Relaxed structures: R-3m Bi2Te3(0001) on Pnma MgB4(100)

2 cells of Bi2Te3(0001) on 1 of MgB4(100), with [1-210] along [010]; the film is strained by −0.4% and −2.8% in the plane and +1.8% along its normal. The learned potential PET-MAD placed the film on the substrate, for up to three pairs of terminations. DFT then relaxed up to 6 Å on each side of the interface, with the rest of the substrate held and the rest of the film rigid, and the same atoms of each slab alone.

The interface (64 B, 12 Bi, 16 Mg and 18 Te atoms), relaxed in r2SCAN+rVV10:
110
Lattice="4.3772 0 0 0 7.3931 0 0 0 67.2" pbc="T T F"
B 1.09 2.844 7.588
B 0.278 4.248 7.618
B 1.903 4.247 7.617
Mg 1.097 6.394 7.585
B 1.095 1.242 8.077
B 3.278 5.044 8.05
B 2.45 0.55 8.836
B 4.116 0.55 8.838
Mg 3.281 2.72 8.804
B 3.282 6.383 9.126
B 1.093 1.083 9.903
Mg 1.096 4.648 9.886
B 0.253 6.909 10.211
B 1.933 6.908 10.209
B 1.094 2.531 10.77
B 3.281 6.222 10.983
B 2.449 3.225 11.495
B 4.116 3.225 11.495
Mg 3.283 1.026 11.995
B 3.283 4.789 11.953
B 1.094 2.604 12.525
Mg 1.094 6.367 12.483
B 0.254 4.16 12.969
B 1.934 4.16 12.969
B 1.094 1.126 13.446
B 3.283 4.823 13.766
B 2.443 0.464 14.243
B 4.123 0.464 14.243
Mg 3.283 2.671 14.729
B 3.283 6.301 14.687
Mg 1.094 4.722 15.216
B 1.094 1.092 15.259
B 0.254 6.929 15.703
B 1.934 6.929 15.703
B 1.094 2.57 16.179
B 3.283 6.267 16.5
B 2.443 3.233 16.976
B 4.123 3.233 16.976
B 3.283 4.789 17.421
Mg 3.283 1.026 17.463
B 1.094 2.604 17.992
Mg 1.094 6.367 17.95
B 0.254 4.16 18.437
B 1.934 4.16 18.437
B 1.094 1.126 18.913
B 3.283 4.823 19.234
B 2.443 0.464 19.71
B 4.123 0.464 19.71
Mg 3.283 2.671 20.197
B 3.283 6.301 20.154
B 1.094 1.092 20.726
Mg 1.094 4.722 20.684
B 0.254 6.929 21.17
B 1.934 6.929 21.17
B 1.094 2.57 21.647
B 3.283 6.267 21.967
B 2.443 3.233 22.444
B 4.123 3.233 22.444
Mg 3.283 1.026 22.93
B 3.283 4.789 22.888
B 1.094 2.63 23.475
Mg 1.094 6.336 23.645
B 0.255 4.179 23.894
B 1.934 4.179 23.894
B 1.094 1.193 24.436
B 3.283 4.86 24.652
B 2.44 0.496 25.217
B 4.125 0.496 25.217
Mg 3.281 2.769 25.583
B 3.283 6.307 25.551
B 1.094 1.061 26.273
B 0.256 6.88 26.582
B 1.932 6.881 26.582
B 1.095 2.362 27.409
B 3.283 6.154 27.359
Mg 1.094 4.928 27.506
B 2.485 3.091 27.884
B 4.081 3.089 27.883
B 3.285 4.526 27.95
Mg 3.284 0.924 28.22
Te 1.106 0.976 30.712
Te 3.297 4.752 30.837
Bi 1.108 3.487 32.571
Bi 3.295 7.171 32.603
Te 1.107 6.006 34.601
Te 3.296 2.331 34.671
Bi 1.109 1.121 36.727
Bi 3.298 4.818 36.727
Te 1.106 3.603 38.483
Te 3.295 7.299 38.483
Te 3.3 2.316 41.549
Te 1.111 6.012 41.549
Bi 1.114 1.102 43.302
Bi 3.303 4.799 43.302
Te 1.11 3.576 45.375
Te 3.299 7.273 45.375
Bi 3.298 2.354 47.449
Bi 1.109 6.05 47.449
Te 1.106 1.138 49.205
Te 3.295 4.835 49.205
Te 1.111 3.548 52.271
Te 3.3 7.244 52.271
Bi 3.303 2.334 54.024
Bi 1.114 6.031 54.024
Te 1.113 1.128 56.091
Te 3.301 4.824 56.091
Bi 1.116 3.619 58.188
Bi 3.304 7.315 58.188
Te 3.302 2.409 59.932
Te 1.113 6.106 59.932

The strained slab of R-3m Bi2Te3(0001) alone (12 Bi and 18 Te atoms), relaxed in r2SCAN+rVV10:
30
Lattice="4.3772 0 0 0 7.3931 0 0 0 43.2" pbc="T T F"
Te 1.105 0.984 7.055
Te 3.293 4.68 7.055
Bi 1.106 3.47 8.794
Bi 3.294 7.167 8.794
Te 3.293 2.272 10.87
Te 1.104 5.969 10.87
Bi 1.106 1.075 12.949
Bi 3.295 4.772 12.949
Te 1.103 3.556 14.705
Te 3.292 7.253 14.705
Te 3.297 2.269 17.771
Te 1.108 5.966 17.771
Bi 1.111 1.056 19.524
Bi 3.3 4.752 19.524
Te 1.107 3.53 21.597
Te 3.296 7.227 21.597
Bi 3.295 2.307 23.671
Bi 1.106 6.004 23.671
Te 1.103 1.092 25.427
Te 3.292 4.788 25.427
Te 1.108 3.502 28.493
Te 3.297 7.198 28.493
Bi 3.3 2.288 30.246
Bi 1.111 5.984 30.246
Te 1.11 1.081 32.313
Te 3.298 4.778 32.313
Bi 1.113 3.572 34.41
Bi 3.301 7.269 34.41
Te 3.299 2.363 36.154
Te 1.11 6.059 36.154
